Relaxed structures from a DFT study of CpH adsorbed on Si-terminated NbSi2(10-12)

They can include metastable forms and reference structures, such as a clean host or a free molecule. Learned potentials proposed many of the starting structures, and made any amorphous part.

A slab (C5H6Nb27Si60), relaxed in rev-vdW-DF2 with the first 45 atoms held:
98
Lattice="14.3393 0 0 -4.658 10.7008 0 0 0 25" pbc="T T F"
Si 10.837 1.617 6
Si 6.56 2.243 6.037
Si -0.275 5.184 6
Si 9.787 5.81 6.037
Si 2.952 8.751 6
Si -1.325 9.377 6.037
Si 13.782 0.504 6.487
Si 2.67 4.071 6.487
Si 5.897 7.638 6.487
Nb 8.364 0.541 6.881
Si 4.105 1.081 6.863
Nb 11.592 4.108 6.881
Si 7.332 4.648 6.863
Nb 0.479 7.674 6.881
Si 10.559 8.215 6.863
Nb 0.284 2.986 7.313
Nb 3.511 6.553 7.313
Nb 6.738 10.12 7.313
Nb 1.702 0.082 7.744
Nb 4.929 3.648 7.744
Nb 8.156 7.215 7.744
Si 9.119 3.031 7.763
Si -1.993 6.598 7.763
Si 1.234 10.165 7.763
Si 12.238 1.901 8.138
Si 1.126 5.468 8.138
Si 4.353 9.035 8.138
Si 6.803 2.023 8.588
Si 2.526 2.649 8.626
Si 10.03 5.59 8.588
Si 5.753 6.216 8.626
Si -1.082 9.157 8.588
Si 8.981 9.783 8.626
Si 9.748 0.911 9.076
Si -1.364 4.478 9.076
Si 1.863 8.045 9.076
Nb 4.331 0.947 9.47
Si 0.071 1.487 9.451
Nb 7.558 4.514 9.47
Si 3.298 5.054 9.451
Nb 10.785 8.081 9.47
Si 6.525 8.621 9.451
Nb 10.589 3.393 9.901
Nb -0.523 6.96 9.901
Nb 2.704 10.526 9.901
Nb 12.01 0.487 10.297
Si 5.093 3.428 10.331
Nb 0.89 4.061 10.304
Si 8.321 7.009 10.312
Nb 4.131 7.623 10.308
Si -2.798 10.56 10.315
Si 8.21 2.299 10.701
Si 11.457 5.871 10.697
Si 0.335 9.437 10.704
Si 2.71 2.417 11.213
Si 12.84 3.057 11.167
Si 1.721 6.641 11.179
Si 9.187 9.574 11.242
Si 4.946 10.198 11.166
Si 5.944 5.982 11.338
Si 5.694 1.325 11.715
Si -2.164 8.47 11.706
Si 8.897 4.902 11.814
Nb 0.31 1.379 12.035
Nb 3.513 4.949 12.032
Nb 6.77 8.55 12.007
Si 10.493 1.889 12.22
Si -0.64 5.467 12.203
Si 2.568 9.015 12.204
Nb 3.356 0.198 12.396
Nb 9.844 7.347 12.369
Nb 6.552 3.727 12.454
Nb 7.962 0.866 12.822
Nb 11.229 4.471 12.824
Si 12.273 0.238 12.942
Si 1.151 3.795 12.94
Si 4.373 7.374 12.941
Nb 0.085 8.023 12.864
Si 4.101 2.627 13.179
Si 7.491 6.372 13.24
Si -3.693 9.769 13.203
Si 12.845 2.625 13.566
Si 8.949 3.225 13.602
Si 1.669 6.148 13.576
Si -2.179 6.858 13.588
Si 4.955 9.758 13.565
Si 1.047 10.41 13.593
C 6.232 4.653 15.015
H 5.15 4.759 14.961
C 7.173 5.826 15.066
C 6.904 3.476 15.217
H 6.442 2.496 15.331
C 8.385 3.73 15.393
H 9.371 5.729 15.446
H 6.763 6.694 15.605
C 8.433 5.233 15.743
H 8.871 3.079 16.133
H 8.326 5.345 16.837

A slab (C5H6Nb27Si60), relaxed in rev-vdW-DF2 with the first 45 atoms held:
98
Lattice="14.3393 0 0 -4.658 10.7008 0 0 0 25" pbc="T T F"
Si 10.837 1.617 6
Si 6.56 2.243 6.037
Si -0.275 5.184 6
Si 9.787 5.81 6.037
Si 2.952 8.751 6
Si -1.325 9.377 6.037
Si 13.782 0.504 6.487
Si 2.67 4.071 6.487
Si 5.897 7.638 6.487
Nb 8.364 0.541 6.881
Si 4.105 1.081 6.863
Nb 11.592 4.108 6.881
Si 7.332 4.648 6.863
Nb 0.479 7.674 6.881
Si 10.559 8.215 6.863
Nb 0.284 2.986 7.313
Nb 3.511 6.553 7.313
Nb 6.738 10.12 7.313
Nb 1.702 0.082 7.744
Nb 4.929 3.648 7.744
Nb 8.156 7.215 7.744
Si 9.119 3.031 7.763
Si -1.993 6.598 7.763
Si 1.234 10.165 7.763
Si 12.238 1.901 8.138
Si 1.126 5.468 8.138
Si 4.353 9.035 8.138
Si 6.803 2.023 8.588
Si 2.526 2.649 8.626
Si 10.03 5.59 8.588
Si 5.753 6.216 8.626
Si -1.082 9.157 8.588
Si 8.981 9.783 8.626
Si 9.748 0.911 9.076
Si -1.364 4.478 9.076
Si 1.863 8.045 9.076
Nb 4.331 0.947 9.47
Si 0.071 1.487 9.451
Nb 7.558 4.514 9.47
Si 3.298 5.054 9.451
Nb 10.785 8.081 9.47
Si 6.525 8.621 9.451
Nb 10.589 3.393 9.901
Nb -0.523 6.96 9.901
Nb 2.704 10.526 9.901
Nb 12.005 0.499 10.323
Si 5.084 3.42 10.329
Nb 0.887 4.06 10.314
Si 8.303 6.974 10.318
Nb 4.119 7.62 10.307
Si -2.807 10.573 10.322
Si 8.213 2.293 10.707
Si 11.448 5.89 10.697
Si 0.332 9.438 10.709
Si 12.847 3.131 11.227
Si 5.954 5.981 11.243
Si 1.722 6.627 11.174
Si 9.202 9.554 11.193
Si 4.963 10.211 11.198
Si 2.721 2.433 11.261
Si 5.699 1.322 11.705
Si -2.164 8.49 11.664
Si 8.947 4.879 11.763
Nb 0.296 1.383 12.04
Nb 3.535 4.944 12.035
Nb 6.755 8.49 12.029
Si 10.434 1.923 12.203
Si -0.672 5.471 12.207
Si 2.571 9.011 12.197
Nb 3.345 0.209 12.407
Nb 6.583 3.762 12.428
Nb 9.803 7.358 12.382
Nb 7.946 0.846 12.838
Nb 11.204 4.532 12.871
Si 4.39 7.306 12.949
Nb 0.079 8.016 12.866
Si 12.411 0.012 12.951
Si 1.148 3.788 12.954
Si 4.212 2.646 13.207
Si 7.393 6.204 13.219
Si -3.711 9.768 13.201
Si -2.207 6.977 13.55
Si 12.561 2.271 13.556
Si 1.708 6.17 13.567
Si 4.821 9.626 13.57
Si 1.013 10.411 13.583
Si 8.857 3.138 13.685
C 11.982 4.197 15.331
H 10.45 1.239 15.36
C 12.147 2.696 15.393
C 9.751 3.359 15.44
C 10.652 4.553 15.368
H -1.516 4.889 15.41
H 10.283 5.574 15.468
C 10.729 2.206 15.805
H 12.942 2.363 16.078
H 8.941 3.479 16.177
H 10.713 2.079 16.901

A slab (C5H6Nb27Si60), relaxed in rev-vdW-DF2 with the first 45 atoms held:
98
Lattice="14.3393 0 0 -4.658 10.7008 0 0 0 25" pbc="T T F"
Si 10.837 1.617 6
Si 6.56 2.243 6.037
Si -0.275 5.184 6
Si 9.787 5.81 6.037
Si 2.952 8.751 6
Si -1.325 9.377 6.037
Si 13.782 0.504 6.487
Si 2.67 4.071 6.487
Si 5.897 7.638 6.487
Nb 8.364 0.541 6.881
Si 4.105 1.081 6.863
Nb 11.592 4.108 6.881
Si 7.332 4.648 6.863
Nb 0.479 7.674 6.881
Si 10.559 8.215 6.863
Nb 0.284 2.986 7.313
Nb 3.511 6.553 7.313
Nb 6.738 10.12 7.313
Nb 1.702 0.082 7.744
Nb 4.929 3.648 7.744
Nb 8.156 7.215 7.744
Si 9.119 3.031 7.763
Si -1.993 6.598 7.763
Si 1.234 10.165 7.763
Si 12.238 1.901 8.138
Si 1.126 5.468 8.138
Si 4.353 9.035 8.138
Si 6.803 2.023 8.588
Si 2.526 2.649 8.626
Si 10.03 5.59 8.588
Si 5.753 6.216 8.626
Si -1.082 9.157 8.588
Si 8.981 9.783 8.626
Si 9.748 0.911 9.076
Si -1.364 4.478 9.076
Si 1.863 8.045 9.076
Nb 4.331 0.947 9.47
Si 0.071 1.487 9.451
Nb 7.558 4.514 9.47
Si 3.298 5.054 9.451
Nb 10.785 8.081 9.47
Si 6.525 8.621 9.451
Nb 10.589 3.393 9.901
Nb -0.523 6.96 9.901
Nb 2.704 10.526 9.901
Nb 12.019 0.488 10.309
Si 5.086 3.425 10.315
Nb 0.897 4.054 10.298
Si 8.317 6.996 10.321
Nb 4.114 7.631 10.305
Si -2.799 10.582 10.311
Si 8.223 2.304 10.705
Si 11.438 5.866 10.706
Si 0.349 9.434 10.693
Si 2.724 2.44 11.244
Si 12.835 3.057 11.173
Si 5.927 5.979 11.199
Si 1.725 6.625 11.164
Si 4.947 10.21 11.179
Si 9.183 9.554 11.368
Si 5.729 1.333 11.701
Si 8.92 4.886 11.715
Si -2.197 8.467 11.737
Nb 0.318 1.397 12.035
Nb 3.532 4.947 12.036
Nb 6.739 8.515 12.025
Si 10.452 1.895 12.214
Si -0.634 5.476 12.248
Si 2.581 9.036 12.203
Nb 3.398 0.215 12.357
Nb 6.583 3.764 12.395
Nb 9.754 7.284 12.444
Nb 11.189 4.454 12.844
Nb 0.111 8.041 12.826
Si 12.236 0.255 12.943
Nb 7.97 0.89 12.863
Si 1.151 3.806 12.941
Si 4.379 7.364 12.94
Si 4.201 2.639 13.19
Si 7.305 6.191 13.159
Si -3.508 9.889 13.27
Si 12.846 2.649 13.578
Si 8.932 3.287 13.603
Si 1.729 6.2 13.561
Si -2.236 6.891 13.568
Si 4.898 9.717 13.576
Si 1.042 10.427 13.595
H 8.469 8.701 14.734
C 9.428 8.235 14.959
C -3.612 9.005 14.993
C -2.575 7.86 15.248
C 9.584 6.966 15.436
H 8.779 6.241 15.568
H -1.67 8.211 15.763
H -3.591 9.754 15.81
H 11.365 5.789 15.996
C 10.954 6.81 16.04
H 10.883 7.091 17.112

A slab (C5H6Nb27Si60), relaxed in rev-vdW-DF2 with the first 45 atoms held:
98
Lattice="14.3393 0 0 -4.658 10.7008 0 0 0 25" pbc="T T F"
Si 10.837 1.617 6
Si 6.56 2.243 6.037
Si -0.275 5.184 6
Si 9.787 5.81 6.037
Si 2.952 8.751 6
Si -1.325 9.377 6.037
Si 13.782 0.504 6.487
Si 2.67 4.071 6.487
Si 5.897 7.638 6.487
Nb 8.364 0.541 6.881
Si 4.105 1.081 6.863
Nb 11.592 4.108 6.881
Si 7.332 4.648 6.863
Nb 0.479 7.674 6.881
Si 10.559 8.215 6.863
Nb 0.284 2.986 7.313
Nb 3.511 6.553 7.313
Nb 6.738 10.12 7.313
Nb 1.702 0.082 7.744
Nb 4.929 3.648 7.744
Nb 8.156 7.215 7.744
Si 9.119 3.031 7.763
Si -1.993 6.598 7.763
Si 1.234 10.165 7.763
Si 12.238 1.901 8.138
Si 1.126 5.468 8.138
Si 4.353 9.035 8.138
Si 6.803 2.023 8.588
Si 2.526 2.649 8.626
Si 10.03 5.59 8.588
Si 5.753 6.216 8.626
Si -1.082 9.157 8.588
Si 8.981 9.783 8.626
Si 9.748 0.911 9.076
Si -1.364 4.478 9.076
Si 1.863 8.045 9.076
Nb 4.331 0.947 9.47
Si 0.071 1.487 9.451
Nb 7.558 4.514 9.47
Si 3.298 5.054 9.451
Nb 10.785 8.081 9.47
Si 6.525 8.621 9.451
Nb 10.589 3.393 9.901
Nb -0.523 6.96 9.901
Nb 2.704 10.526 9.901
Nb 12.007 0.494 10.308
Si 5.084 3.433 10.317
Nb 0.896 4.061 10.312
Si 8.293 6.98 10.303
Nb 4.115 7.625 10.308
Si -2.78 10.586 10.322
Si 8.22 2.308 10.702
Si 11.452 5.854 10.69
Si 0.339 9.441 10.719
Si 12.836 3.06 11.175
Si 1.717 6.635 11.174
Si 9.156 9.56 11.24
Si 4.959 10.195 11.167
Si 2.734 2.43 11.252
Si 5.945 5.998 11.26
Si 5.718 1.348 11.696
Si 8.916 4.88 11.7
Si -2.183 8.46 11.769
Nb 0.313 1.395 12.014
Nb 3.529 4.95 12.039
Nb 6.77 8.51 12.04
Si 10.464 1.874 12.215
Si -0.649 5.482 12.243
Si 2.583 9.026 12.185
Nb 9.781 7.31 12.335
Nb 3.383 0.208 12.412
Nb 6.575 3.771 12.405
Nb 7.983 0.886 12.845
Nb 11.17 4.408 12.81
Si 4.375 7.364 12.945
Nb 0.091 8.064 12.886
Si 12.307 0.207 12.95
Si 1.154 3.782 12.963
Si 4.197 2.646 13.209
Si 7.441 6.205 13.202
Si -3.715 9.844 13.219
Si 12.795 2.588 13.57
Si 8.917 3.293 13.594
Si 1.709 6.183 13.559
Si -2.308 6.726 13.569
Si 4.938 9.738 13.563
Si 1.116 10.469 13.565
H 3.189 0.076 15.07
C -1.934 9.784 15.146
C -3.405 9.552 15.162
C -1.253 8.6 15.265
C -2.196 7.457 15.383
H 9.914 7.581 15.441
H -0.156 8.511 15.35
H -3.992 10.329 15.675
C -3.532 8.137 15.768
H -1.875 6.644 16.051
H -3.581 8.228 16.869
